Relaxed structures: BiTeI on ZrSSe

In the stack, the two sheets are strained by up to about 3% to share a cell.

The stack (Bi3I3S4Se4Te3Zr4), relaxed in r2SCAN+rVV10:
21
Lattice="7.5078 0 0 -3.7539 6.502 0 0 0 24.3441" pbc="T T F"
S 0 2.168 7.009
S 3.754 2.167 7.01
S -1.876 5.418 7.01
S 1.876 5.419 7.01
Zr 0 0.001 8.388
Zr 3.754 0 8.387
Zr -1.875 3.25 8.387
Zr 1.876 3.252 8.387
Se 1.873 1.088 9.994
Se 5.628 1.08 9.998
Se 0.001 4.335 10.005
Se 3.76 4.334 9.986
I 2.818 0.164 13.547
I -0.937 2.342 13.542
I 2.802 4.506 13.553
Bi 0.309 0.17 15.635
Bi 4.064 2.337 15.635
Bi 0.311 4.505 15.629
Te 5.316 0.171 17.353
Te 1.562 2.336 17.353
Te -2.195 4.505 17.353
